Relaxed structures from a DFT study of interstitial H near the interface of Hf0.5Zr0.5O2/SiO2 on Si(001)

They can include metastable forms and reference structures, such as a clean host or a free molecule. Learned potentials proposed many of the starting structures, and made any amorphous part.

A periodic cell (H5Hf17O130Si122Zr16, charge -1), relaxed in r2SCAN:
290
Lattice="10.8885 0 0 0 10.8885 0 1.0861 -0.355 38.0228" pbc="T T T"
O 2.897 2.733 0.119
O 8.368 8.111 0.182
Si 4.067 3.87 0.281
Si 9.497 9.283 0.262
Si 1.632 1.742 0.418
Si 2.05 7.066 0.38
Si 4.159 9.391 0.413
Si 7.244 6.98 0.505
Si 7.551 1.812 0.57
Si 9.233 3.588 0.601
Si 0.294 8.172 1.539
Si 2.882 0.06 1.604
Si 5.722 2.803 1.65
Si 8.532 0.035 1.716
Si 3.077 5.477 1.721
Si 8.366 5.396 1.795
Si 5.688 8.211 1.752
Si 0.155 2.78 1.858
Si 4.332 1.385 2.968
Si 9.846 6.807 2.993
Si 1.594 9.542 3
Si 1.622 4.168 3.079
Si 4.403 6.811 3.133
Si 7.095 9.584 3.055
Si 9.844 1.303 3.197
Si 6.99 4.113 3.161
Si 5.695 0.043 4.388
Si 3.002 2.745 4.376
Si 8.416 2.718 4.448
Si 0.28 5.51 4.441
Si 2.979 8.2 4.393
Si 8.473 8.178 4.372
Si 0.327 -0.039 4.496
Si 5.716 5.479 4.539
Si 1.686 1.38 5.793
Si 7.053 1.372 5.793
Si 4.331 4.082 5.804
Si 9.809 4.107 5.781
Si 7.135 6.846 5.811
Si 1.638 6.856 5.793
Si 9.811 9.506 5.8
Si 4.359 9.552 5.77
Si 8.445 0.007 7.12
Si 0.304 2.746 7.132
Si 2.985 5.468 7.131
Si 5.743 8.2 7.145
Si 3.033 0.029 7.172
Si 5.724 2.745 7.157
Si 8.476 5.467 7.178
Si 0.282 8.175 7.18
Si 4.402 1.39 8.54
Si 9.815 1.376 8.468
Si 1.654 4.118 8.514
Si 7.1 4.09 8.523
Si 4.379 6.792 8.479
Si 1.656 9.541 8.518
Si 7.123 9.547 8.514
Si 9.833 6.818 8.563
Si 11.144 0.011 9.841
Si 3.03 8.145 9.84
Si 5.798 0.039 9.87
Si 8.486 2.729 9.868
Si 3.051 2.793 9.873
Si 0.304 5.447 9.91
Si 5.74 5.457 9.874
Si 8.46 8.191 9.911
Si 1.636 1.413 11.118
Si 4.447 9.501 11.137
Si 7.092 6.801 11.247
Si 7.161 1.377 11.276
Si 4.425 4.117 11.309
Si 9.794 4.111 11.26
Si 1.663 6.826 11.251
Si 9.821 9.559 11.288
Si 3.044 0.01 12.332
Si 11.194 2.72 12.545
Si 3.057 5.521 12.647
Si 8.482 5.513 12.643
Si 11.141 8.132 12.613
Si 5.78 8.202 12.606
Si 8.447 -0.009 12.714
Si 5.845 2.742 12.661
Si 1.755 9.56 13.72
Si 4.498 1.146 13.754
Si 1.762 4.005 13.867
Si 9.896 1.353 13.988
Si 9.991 6.663 14.028
Si 4.366 6.943 14.033
Si 7.174 4.126 14.091
Si 7.145 9.451 14.135
Si 2.962 2.319 14.95
Si 0.697 0.173 15.13
Si 3.365 8.768 15.231
Si 5.232 10.338 15.215
Si 8.904 2.998 15.321
Si 5.976 5.809 15.294
Si 8.422 7.82 15.375
O 1.795 1.315 15.546
O 7.205 6.779 15.736
Si 0.676 4.754 15.77
O 10.063 4.036 15.857
H 0.799 6.165 16.157
O 3.692 2.862 16.317
O 11.282 10.26 16.539
H 5.455 0.013 16.579
O 8.31 2.246 16.666
O 5.189 5.57 16.715
O 2.567 8.664 16.708
O 8.951 8.236 16.905
O 1.527 4.073 17.05
Si 1.327 9.356 17.523
Si 2.809 3.294 17.609
O 6.12 3.334 17.604
O 9.807 5.97 17.938
Si 7.541 2.711 18.002
Si 5.268 4.634 18.013
Si 9.756 7.58 18.149
H 10.704 3.476 18.15
O 11.247 8.233 18.2
O 2.486 2.007 18.519
O 3.775 4.257 18.499
Si 9.878 4.524 18.682
O 1.961 10.29 18.698
O 8.397 3.841 18.793
O 7.207 1.475 18.964
O 6.027 5.361 19.252
Si 1.982 0.827 19.474
O 9.002 7.813 19.612
O 11.346 1.24 19.88
O 6.541 10.08 20.02
O 10.445 4.847 20.168
Si 7.389 0.568 20.268
O 8.995 0.32 20.437
O 2.86 0.709 20.836
Si 6.259 5.201 20.832
Si 10.286 1.05 21.052
Si 9.158 8.039 21.209
Hf 5.877 8.818 21.343
O 7.683 4.737 21.432
O 6.132 6.712 21.433
O 5.155 4.167 21.451
O 10.283 9.059 21.582
O 6.958 1.252 21.662
O 3.164 5.807 21.712
O 9.948 2.449 21.883
Zr 9.673 4.503 21.878
O 4.003 8.307 21.949
O 7.765 8.544 22
O 9.352 6.672 22.124
O 2.734 3.2 22.218
Si 3.785 4.41 22.238
O 1.425 7.705 22.216
O 10.944 0.339 22.361
Si 2.903 7.224 22.428
O 5.3 10.319 22.607
Hf 3.059 1.09 22.754
O 11.245 4.834 23.176
Zr 7.503 6.598 23.246
Zr 11.476 9.281 23.156
O 2.481 10.035 23.297
Hf 6.487 0.887 23.556
O 4.797 1.975 23.605
O 1.523 1.839 23.778
O 3.761 4.634 23.898
O 6.373 5.027 23.88
Hf 10.359 1.581 23.97
O 8.333 1.988 24.021
O 8.796 4.878 23.982
O 5.788 7.625 24.021
O 3.236 7.237 24.099
Hf 1.774 3.849 24.23
Zr 4.342 9.233 24.157
O 11.374 7.886 24.74
O 10.55 -0.218 24.79
Zr 10.342 6.074 24.76
O 8.586 7.436 24.792
O 6.182 10.17 24.91
Hf 4.968 5.975 25.03
O 3.652 0.333 25.133
Zr 7.441 3.636 25.062
O 10.917 3.095 25.304
O 1.301 5.509 25.507
O 6.498 1.704 25.567
Zr 4.46 2.232 25.777
O 2.624 3.045 25.965
O 5.51 4.051 25.994
Hf 2.065 7.34 26.065
O 3.64 8.774 26.089
O 6.601 6.315 26.383
O 9.7 6.029 26.647
O 3.681 6.057 26.562
O 8.559 9.76 26.56
Zr 6.759 -0.231 26.79
Hf 8.22 7.595 26.804
Hf 10.46 10.456 26.84
O 1.392 0.802 26.924
O 1.2 9.145 26.936
O 7.924 3.769 26.968
Zr 2.962 10.486 26.974
O 9.865 1.485 27.119
Hf 0.854 2.741 27.209
O 4.649 0.91 27.41
O 6.447 8.824 27.62
Zr 6.416 4.941 27.946
O 1.805 6.886 28.107
O 9.884 7.945 28.098
O 7.223 1.154 28.23
O 10.319 3.949 28.256
O 2.167 3.784 28.395
Hf 8.81 2.53 28.458
O 4.827 3.671 28.517
Zr 3.278 5.496 28.558
O 7.947 6.194 28.604
Hf 9.88 5.891 28.814
O 5.136 6.425 28.922
O 10.537 10.356 28.936
O 2.708 9.709 28.963
Zr 11.634 8.531 29.057
Zr 5.548 1.891 29.268
O 0.85 1.886 29.434
O 7.229 3.484 29.476
Hf 5.726 8.344 29.462
O 5.355 10.479 29.72
O 3.668 1.504 29.963
O 10.992 6.946 30.202
O 9.189 1.891 30.349
Hf 2.3 2.971 30.279
O 2.848 5.104 30.457
O 7.331 8.213 30.463
Hf 3.554 10.365 30.598
Zr 10.827 0.506 30.671
O 9.49 4.684 30.81
O 4.371 8.48 30.975
O 11.729 9.375 30.981
O 5.785 2.522 31.327
Zr 7.861 3.265 31.491
O 1.917 0.87 31.691
O 0.993 3.688 31.725
Si 10.523 4.514 32.031
Si 7.662 8.432 32.029
O 3.446 3.372 32.161
O 7.034 4.979 32.164
Hf 11.115 7.873 32.231
O 2.351 7.223 32.339
O 9.124 7.88 32.301
O 9.83 0.138 32.393
O 7.415 9.984 32.387
Si 4.783 2.606 32.61
Zr 2.462 5.185 32.565
O 7.741 1.729 32.734
O 11.174 5.823 32.708
O 3.167 9.847 32.775
O 6.46 7.628 32.866
Si 8.351 0.27 33.025
O 4.23 1.119 32.987
Hf 4.017 7.966 33.037
Si 2.713 0.486 33.08
O 9.721 3.604 33.149
O 4.698 5.967 33.059
Si 6.346 5.974 33.202
O 5.411 3.329 33.93
O 11.176 8.729 34.016
O 1.904 0.789 34.409
O 2.399 5.233 34.525
O 8.206 0.077 34.644
O 7.17 5.863 34.605
Si 9.961 3.453 34.809
O 3.377 7.654 34.899
O 11.489 2.894 35.144
O 8.768 2.522 35.337
O 9.243 7.488 35.328
O 3.464 2.572 35.407
O 9.621 4.929 35.361
Si 1.94 1.972 35.533
Si 5.093 2.824 35.467
Si 2.421 6.491 35.547
Si 10.738 8.164 35.456
O 6.176 1.595 35.624
Si 8.475 6.08 35.568
Si 7.787 1.261 35.663
O 11.8 7.004 35.836
O 5.44 3.846 36.689
O 10.809 9.261 36.679
O 1.875 1.289 36.999
O 2.879 5.924 36.995
O 7.875 6.014 37.073
O 8.163 0.804 37.153
H 5.897 9.601 37.222
H 10.802 3.654 37.291
O 4.172 7.894 37.949

A periodic cell (H5Hf17O130Si122Zr16, charge +1), relaxed in r2SCAN:
290
Lattice="10.8885 0 0 0 10.8885 0 1.0861 -0.355 38.0228" pbc="T T T"
O 2.853 2.733 0.128
O 8.319 8.115 0.19
Si 4.031 3.86 0.28
Si 9.46 9.274 0.262
Si 1.592 1.735 0.405
Si 2.006 7.054 0.379
Si 4.106 9.391 0.411
Si 7.204 6.972 0.493
Si 7.511 1.803 0.564
Si 9.183 3.582 0.595
Si 0.242 8.152 1.539
Si 2.827 0.056 1.604
Si 5.673 2.785 1.646
Si 8.482 0.024 1.711
Si 3.029 5.465 1.718
Si 5.634 8.197 1.736
Si 0.102 2.767 1.843
Si 8.311 5.386 1.792
Si 4.271 1.381 2.968
Si 9.786 6.797 2.993
Si 1.531 9.535 2.993
Si 7.033 9.575 3.041
Si 1.56 4.159 3.065
Si 4.345 6.807 3.124
Si 9.785 1.299 3.188
Si 6.927 4.105 3.153
Si 5.628 0.029 4.378
Si 2.928 2.74 4.37
Si 8.349 2.708 4.435
Si 0.214 5.491 4.436
Si 2.912 8.192 4.381
Si 8.403 8.168 4.364
Si 5.646 5.469 4.53
Si 0.257 10.84 4.488
Si 1.606 1.374 5.785
Si 6.98 1.364 5.777
Si 4.251 4.082 5.797
Si 9.732 4.093 5.771
Si 1.568 6.847 5.779
Si 7.058 6.838 5.801
Si 4.284 9.545 5.759
Si 9.734 9.5 5.79
Si 8.359 -0.004 7.11
Si 0.213 2.729 7.129
Si 5.636 2.731 7.135
Si 2.909 5.471 7.13
Si 5.66 8.191 7.134
Si 2.95 0.019 7.157
Si 8.391 5.451 7.16
Si 0.204 8.161 7.16
Si 4.313 1.38 8.521
Si 9.715 1.36 8.472
Si 1.56 4.116 8.491
Si 6.997 4.083 8.497
Si 4.292 6.808 8.488
Si 9.742 6.809 8.536
Si 1.568 9.529 8.498
Si 7.026 9.546 8.503
Si 11.053 -0.02 9.829
Si 8.346 2.706 9.849
Si 2.953 2.784 9.836
Si 5.69 0.023 9.867
Si 5.644 5.446 9.861
Si 11.096 5.444 9.885
Si 2.947 8.176 9.854
Si 8.365 8.176 9.88
Si 1.561 1.379 11.075
Si 9.684 4.082 11.195
Si 1.582 6.821 11.222
Si 6.983 6.814 11.226
Si 4.349 9.531 11.196
Si 7.025 1.357 11.284
Si 4.312 4.106 11.275
Si 9.705 9.536 11.269
Si 2.959 0.076 12.402
Si 11.066 2.661 12.438
Si 2.959 5.515 12.613
Si 8.336 5.455 12.575
Si 5.673 8.182 12.636
Si 11.109 8.175 12.586
Si 8.325 -0.039 12.697
Si 5.67 2.722 12.655
Si 1.53 4.04 13.734
Si 1.665 9.607 13.765
Si 4.274 1.299 13.926
Si 9.79 1.321 13.925
Si 9.726 6.813 13.932
Si 7 4.116 14.03
Si 4.241 6.924 14.056
Si 6.997 9.485 14.159
Si 2.629 2.501 15.07
Si 10.926 5.184 15.08
Si 0.556 0.188 15.181
Si 8.735 2.976 15.166
Si 3.276 8.781 15.244
Si 5.843 5.769 15.304
Si 5.093 10.402 15.251
Si 8.229 7.843 15.451
O 1.559 1.398 15.652
O 9.836 4.083 15.717
O 7.054 6.758 15.775
H 0.807 5.817 16.178
O 3.12 3.3 16.41
O 8.217 2.184 16.535
O 11.174 10.253 16.588
H 5.366 -0.042 16.651
O 5.114 5.412 16.73
O 2.492 8.681 16.723
O 8.893 8.082 16.953
Si 1.26 9.36 17.552
O 6.671 3.749 17.94
Si 7.842 2.689 17.995
Si 2.695 3.362 17.958
O 9.972 5.884 18.032
O 1.201 4.066 18.102
Si 5.374 4.73 18.15
Si 9.755 7.516 18.201
O 11.218 8.201 18.209
O 9.491 3.266 18.537
O 2.642 1.888 18.579
H 10.016 2.455 18.733
O 3.951 4.126 18.66
Si 10.695 4.617 18.701
O 1.878 10.266 18.746
O 7.436 1.549 19.003
O 5.916 5.68 19.331
Si 2.006 0.776 19.552
O 8.989 7.769 19.629
O 11.373 1.345 19.871
O 6.627 10.127 20.001
Si 7.497 0.578 20.309
O 10.814 4.792 20.265
O 9.101 0.306 20.444
Si 6.407 5.264 20.83
O 2.839 0.621 20.913
O 7.867 4.597 20.997
Si 10.357 1.065 21.103
Si 9.206 8.053 21.223
Hf 5.994 8.847 21.356
O 5.331 4.211 21.471
O 6.41 6.728 21.54
O 10.413 8.996 21.526
O 7.06 1.272 21.679
O 3.285 5.783 21.696
O 10.012 2.465 21.901
Zr 9.728 4.524 21.886
O 4.146 8.265 21.901
O 9.337 6.653 22.086
O 7.884 8.665 22.053
O 2.897 3.168 22.192
Si 3.93 4.396 22.234
O 1.555 7.692 22.186
O 11.008 0.318 22.371
Si 3.03 7.206 22.409
O 5.392 10.328 22.61
Hf 3.16 1.076 22.825
Zr 0.69 9.241 23.143
O 11.33 4.833 23.173
O 2.572 9.995 23.305
Zr 7.61 6.719 23.401
Hf 6.586 0.893 23.593
O 4.91 1.988 23.624
O 1.597 1.849 23.756
O 6.493 5.073 23.841
O 3.864 4.631 23.889
O 8.885 4.909 23.942
Hf 10.442 1.572 24.017
O 8.423 2.001 24.027
O 3.36 7.233 24.08
O 5.889 7.673 24.084
Hf 1.874 3.857 24.217
Zr 4.429 9.246 24.179
O 11.498 7.85 24.716
Zr 10.456 6.043 24.811
O 10.638 10.651 24.792
O 8.769 7.503 24.854
O 6.255 10.189 24.928
Hf 5.053 5.967 25.022
O 3.716 0.357 25.097
Zr 7.522 3.65 25.065
O 11.003 3.116 25.299
O 1.424 5.496 25.513
O 6.595 1.714 25.586
Zr 4.555 2.239 25.811
O 2.712 3.039 25.946
O 5.601 4.063 25.946
Hf 2.171 7.341 26.074
O 3.724 8.79 26.09
O 6.736 6.291 26.344
O 3.793 6.071 26.56
O 8.632 9.768 26.593
O 9.805 6.005 26.676
Zr 6.823 -0.243 26.828
O 1.466 0.807 26.906
Hf 8.316 7.607 26.864
O 1.274 9.137 26.931
Hf 10.534 10.458 26.852
O 8.013 3.767 26.96
Zr 3.024 10.491 26.982
O 9.939 1.492 27.094
Hf 0.931 2.743 27.216
O 4.732 0.873 27.398
O 6.531 8.792 27.624
Zr 6.507 4.939 27.939
O 1.909 6.889 28.106
O 9.962 7.933 28.122
O 7.302 1.145 28.242
O 10.4 3.937 28.268
O 4.918 3.634 28.438
O 2.255 3.767 28.388
Hf 8.889 2.518 28.464
Zr 3.36 5.479 28.56
O 8.026 6.193 28.607
Hf 9.957 5.868 28.85
O 5.223 6.396 28.916
O 10.612 10.35 28.931
O 2.771 9.725 28.958
Zr 11.715 8.524 29.068
Zr 5.623 1.889 29.274
O 0.908 1.877 29.414
O 7.301 3.484 29.465
Hf 5.782 8.327 29.468
O 5.427 10.469 29.708
O 3.738 1.505 29.947
O 11.088 6.93 30.204
Hf 2.351 2.956 30.284
O 9.258 1.893 30.351
O 2.927 5.086 30.448
O 7.386 8.194 30.46
Hf 3.629 10.368 30.597
Zr 10.887 0.499 30.676
O 9.543 4.697 30.801
O 4.418 8.473 30.965
O 0.891 9.371 30.983
O 5.832 2.537 31.318
Zr 7.915 3.266 31.496
O 1.974 0.875 31.67
O 1.037 3.695 31.712
Si 10.57 4.52 32.03
Si 7.711 8.416 32.028
O 7.072 4.975 32.149
O 3.481 3.358 32.16
Hf 11.164 7.872 32.243
O 2.396 7.221 32.336
O 9.173 7.858 32.292
O 9.876 0.132 32.386
O 7.466 9.97 32.374
Si 4.828 2.605 32.603
Zr 2.512 5.183 32.564
O 7.78 1.717 32.714
O 11.22 5.822 32.715
O 3.211 9.845 32.762
O 6.5 7.619 32.858
Si 8.393 0.26 33.016
O 4.282 1.111 32.966
O 4.73 5.962 33.043
Hf 4.057 7.963 33.045
Si 2.76 0.485 33.068
O 9.748 3.606 33.132
Si 6.377 5.965 33.189
O 5.437 3.333 33.928
O 11.197 8.735 34.02
O 1.932 0.788 34.383
O 2.431 5.224 34.519
O 8.233 0.072 34.633
O 7.19 5.846 34.595
Si 9.978 3.447 34.798
O 3.407 7.64 34.898
O 11.504 2.89 35.129
O 8.782 2.517 35.32
O 9.257 7.478 35.324
O 3.48 2.559 35.398
O 9.64 4.922 35.352
Si 1.952 1.965 35.513
Si 5.106 2.817 35.46
Si 2.438 6.482 35.54
Si 10.749 8.157 35.454
Si 7.8 1.257 35.645
O 6.189 1.59 35.608
Si 8.49 6.069 35.558
O 11.819 7.002 35.825
O 5.433 3.829 36.697
O 10.801 9.246 36.687
O 1.862 1.28 36.978
O 2.872 5.906 36.994
O 8.157 0.799 37.141
O 7.873 5.998 37.058
H 5.841 9.607 37.222
H 10.751 3.647 37.286
O 4.108 7.901 37.959

A periodic cell (H5Hf17O130Si122Zr16, net moment 1 μB), relaxed in r2SCAN:
290
Lattice="10.8885 0 0 0 10.8885 0 1.0861 -0.355 38.0228" pbc="T T T"
O 2.86 2.736 0.141
O 8.325 8.118 0.198
Si 4.038 3.862 0.287
Si 9.468 9.275 0.263
Si 1.599 1.737 0.416
Si 2.015 7.056 0.382
Si 4.115 9.394 0.42
Si 7.211 6.974 0.499
Si 7.518 1.805 0.571
Si 9.192 3.585 0.604
Si 0.251 8.156 1.543
Si 2.837 0.059 1.615
Si 8.493 0.027 1.716
Si 5.682 2.79 1.654
Si 3.038 5.469 1.725
Si 5.644 8.2 1.745
Si 8.321 5.39 1.8
Si 0.111 2.771 1.854
Si 4.281 1.385 2.978
Si 9.796 6.801 3.001
Si 1.54 9.538 3.001
Si 7.044 9.579 3.05
Si 1.57 4.163 3.074
Si 4.353 6.81 3.133
Si 9.794 1.301 3.197
Si 6.937 4.11 3.162
Si 5.639 0.034 4.387
Si 2.939 2.745 4.38
Si 8.359 2.712 4.445
Si 0.225 5.497 4.445
Si 2.922 8.196 4.391
Si 8.415 8.173 4.373
Si 5.657 5.474 4.539
Si 0.268 10.843 4.497
Si 1.618 1.378 5.794
Si 6.991 1.369 5.788
Si 4.262 4.088 5.808
Si 9.743 4.098 5.781
Si 7.069 6.843 5.811
Si 1.579 6.852 5.789
Si 4.296 9.55 5.769
Si 9.746 9.505 5.801
Si 8.373 0.004 7.121
Si 0.225 2.734 7.138
Si 5.646 2.736 7.147
Si 2.921 5.478 7.142
Si 5.673 8.198 7.145
Si 2.962 0.024 7.168
Si 8.403 5.457 7.172
Si 0.216 8.166 7.171
Si 4.325 1.386 8.535
Si 9.729 1.367 8.485
Si 1.572 4.12 8.501
Si 7.009 4.089 8.508
Si 4.305 6.816 8.501
Si 9.755 6.814 8.548
Si 1.581 9.535 8.51
Si 7.039 9.554 8.513
Si 11.068 -0.014 9.843
Si 5.707 0.032 9.881
Si 8.36 2.714 9.862
Si 2.963 2.79 9.851
Si 11.109 5.447 9.897
Si 5.658 5.453 9.873
Si 2.961 8.185 9.869
Si 8.379 8.187 9.889
Si 1.57 1.386 11.093
Si 9.694 4.09 11.212
Si 1.596 6.823 11.232
Si 7 6.825 11.234
Si 4.365 9.544 11.21
Si 7.043 1.365 11.301
Si 4.326 4.111 11.287
Si 9.718 9.544 11.283
Si 2.98 0.092 12.42
Si 11.067 2.661 12.457
Si 2.974 5.517 12.626
Si 8.35 5.473 12.588
Si 5.69 8.189 12.645
Si 11.122 8.177 12.593
Si 8.344 -0.029 12.718
Si 5.692 2.737 12.669
Si 1.537 4.043 13.737
Si 1.681 9.608 13.761
Si 4.299 1.32 13.947
Si 9.793 1.335 13.965
Si 7.021 4.136 14.041
Si 9.743 6.823 13.951
Si 4.265 6.926 14.064
Si 7.011 9.489 14.172
Si 2.644 2.518 15.086
Si 10.945 5.19 15.096
Si 0.574 0.181 15.181
Si 8.724 2.988 15.214
Si 3.291 8.777 15.243
Si 5.858 5.777 15.335
Si 5.105 10.407 15.261
Si 8.249 7.857 15.479
O 1.616 1.362 15.623
O 9.846 4.098 15.708
O 7.071 6.772 15.794
H 0.85 5.823 16.173
O 3.056 3.335 16.431
O 8.121 2.24 16.537
O 11.221 10.216 16.566
H 5.38 -0.048 16.661
O 5.106 5.425 16.739
O 2.514 8.642 16.716
O 8.92 8.131 16.962
H 10.508 1.582 17.334
Si 1.305 9.356 17.559
Si 7.826 2.752 18.043
Si 2.571 3.402 17.974
O 6.434 3.572 17.957
O 10.018 5.939 17.986
O 1.042 3.991 18.072
Si 5.281 4.685 18.156
Si 9.787 7.53 18.207
O 11.236 8.251 18.254
O 9.189 3.517 18.529
O 2.66 1.925 18.602
Si 10.483 4.523 18.644
O 3.789 4.253 18.658
O 1.979 10.275 18.707
O 7.443 1.526 18.997
O 5.907 5.622 19.321
Si 2.067 0.772 19.549
O 8.999 7.764 19.635
O 11.449 1.266 19.926
O 6.638 10.107 20.004
O 10.734 4.783 20.213
Si 7.517 0.572 20.284
O 9.111 0.266 20.461
Si 6.371 5.238 20.829
O 2.937 0.6 20.897
Si 10.373 1.038 21.083
O 7.826 4.598 21.087
Si 9.205 8.031 21.228
Hf 5.993 8.835 21.342
O 5.295 4.184 21.47
O 6.362 6.709 21.534
O 10.4 8.981 21.554
O 7.072 1.239 21.678
O 3.268 5.775 21.709
Zr 9.73 4.495 21.832
O 10.023 2.432 21.908
O 4.141 8.259 21.939
O 9.344 6.634 22.1
O 7.869 8.623 22.053
O 2.864 3.158 22.198
Si 3.902 4.38 22.235
O 1.547 7.687 22.199
O 11.01 0.297 22.38
Si 3.019 7.196 22.422
O 5.394 10.307 22.612
Hf 3.156 1.059 22.808
O 11.31 4.812 23.174
Zr 0.682 9.24 23.151
O 2.571 9.988 23.314
Zr 7.595 6.667 23.37
Hf 6.584 0.877 23.574
O 4.9 1.967 23.616
O 1.596 1.829 23.766
O 3.849 4.607 23.895
O 6.468 5.038 23.855
Hf 10.435 1.563 23.986
O 8.414 1.99 24.035
O 8.866 4.892 23.964
O 3.343 7.21 24.095
O 5.879 7.637 24.096
Hf 1.854 3.839 24.213
Zr 4.432 9.218 24.17
O 11.479 7.844 24.726
Zr 10.438 6.033 24.789
O 8.736 7.479 24.842
O 10.626 10.648 24.799
O 6.256 10.168 24.924
Hf 5.04 5.946 25.029
O 3.718 0.339 25.113
Zr 7.52 3.635 25.067
O 10.993 3.094 25.301
O 1.402 5.484 25.51
O 6.584 1.695 25.585
Zr 4.543 2.225 25.79
O 2.701 3.028 25.954
O 5.592 4.045 25.973
Hf 2.153 7.327 26.07
O 3.711 8.772 26.09
O 6.714 6.284 26.364
O 3.774 6.052 26.569
O 8.628 9.756 26.592
O 9.789 6.001 26.668
Zr 6.824 -0.244 26.812
Hf 8.306 7.592 26.846
Hf 10.53 10.449 26.846
O 1.461 0.795 26.922
O 1.268 9.129 26.935
O 8 3.755 26.973
Zr 3.025 10.48 26.973
O 9.935 1.479 27.114
Hf 0.923 2.733 27.206
O 4.719 0.883 27.407
O 6.517 8.797 27.627
Zr 6.496 4.931 27.947
O 1.886 6.873 28.108
O 9.956 7.926 28.116
O 7.29 1.139 28.247
O 10.393 3.929 28.27
O 2.241 3.76 28.395
Hf 8.88 2.513 28.465
O 4.902 3.647 28.483
Zr 3.351 5.473 28.561
O 8.021 6.18 28.614
Hf 9.953 5.866 28.834
O 5.209 6.402 28.924
O 10.605 10.34 28.939
O 2.771 9.705 28.958
Zr 11.708 8.517 29.063
Zr 5.611 1.881 29.272
O 0.902 1.869 29.434
O 7.291 3.471 29.477
Hf 5.775 8.329 29.465
O 5.413 10.466 29.721
O 3.727 1.496 29.961
O 11.07 6.93 30.21
Hf 2.347 2.953 30.285
O 9.247 1.881 30.359
O 2.908 5.088 30.457
O 7.38 8.197 30.463
Hf 3.611 10.358 30.599
Zr 10.88 0.491 30.675
O 9.54 4.681 30.811
O 4.415 8.468 30.977
O 0.901 9.364 30.985
O 5.831 2.52 31.33
Zr 7.911 3.254 31.494
O 1.97 0.865 31.687
O 1.037 3.684 31.726
Si 10.568 4.51 32.035
Si 7.707 8.415 32.029
O 3.484 3.358 32.165
O 7.074 4.966 32.16
Hf 11.16 7.865 32.234
O 2.392 7.215 32.343
O 9.169 7.86 32.298
O 9.875 0.121 32.396
O 7.46 9.967 32.387
Si 4.826 2.6 32.611
Zr 2.507 5.177 32.562
O 7.783 1.714 32.733
O 11.216 5.816 32.718
O 3.214 9.84 32.779
O 6.5 7.614 32.863
Si 8.394 0.255 33.024
O 4.277 1.113 32.995
Hf 4.057 7.958 33.041
Si 2.759 0.479 33.079
O 9.754 3.6 33.147
O 4.731 5.957 33.051
Si 6.378 5.96 33.193
O 5.436 3.33 33.937
O 11.2 8.724 34.021
O 1.933 0.782 34.4
O 2.43 5.22 34.525
O 8.235 0.067 34.644
O 7.191 5.845 34.603
Si 9.981 3.444 34.807
O 3.41 7.639 34.904
O 11.507 2.887 35.146
O 8.787 2.514 35.337
O 9.261 7.475 35.333
O 3.481 2.557 35.415
O 9.641 4.918 35.366
Si 1.955 1.962 35.524
Si 5.108 2.816 35.466
Si 2.443 6.481 35.541
Si 10.755 8.153 35.454
O 6.192 1.589 35.62
Si 8.492 6.067 35.564
Si 7.803 1.254 35.653
O 11.823 7 35.837
O 5.437 3.829 36.704
O 10.805 9.245 36.688
O 1.867 1.278 36.992
O 2.88 5.908 36.999
O 7.876 6 37.066
O 8.158 0.798 37.151
H 5.851 9.609 37.232
H 10.763 3.652 37.297
O 4.118 7.904 37.967
